Relaxed structures from a DFT study of gaseous BeF; name: beryllium monofluoride

They can include metastable forms and fragments. An ion may have rearranged or come apart. Learned potentials proposed many of the starting structures.

The neutral form of BeF (1 Be and 1 F atoms, doublet), relaxed in ωB97X-D3(BJ):
2
pbc="F F F"
Be -0.068 -0.276 -0.628
F 0.068 0.276 0.628

The cation of BeF (1 Be and 1 F atoms, charge +1, singlet), relaxed in ωB97X-D3(BJ):
2
pbc="F F F"
Be -0.063 -0.265 -0.605
F 0.063 0.265 0.605

The anion of BeF (1 Be and 1 F atoms, charge -1, singlet), relaxed in ωB97X-D3(BJ):
2
pbc="F F F"
Be -0.091 -0.27 -0.654
F 0.091 0.27 0.654
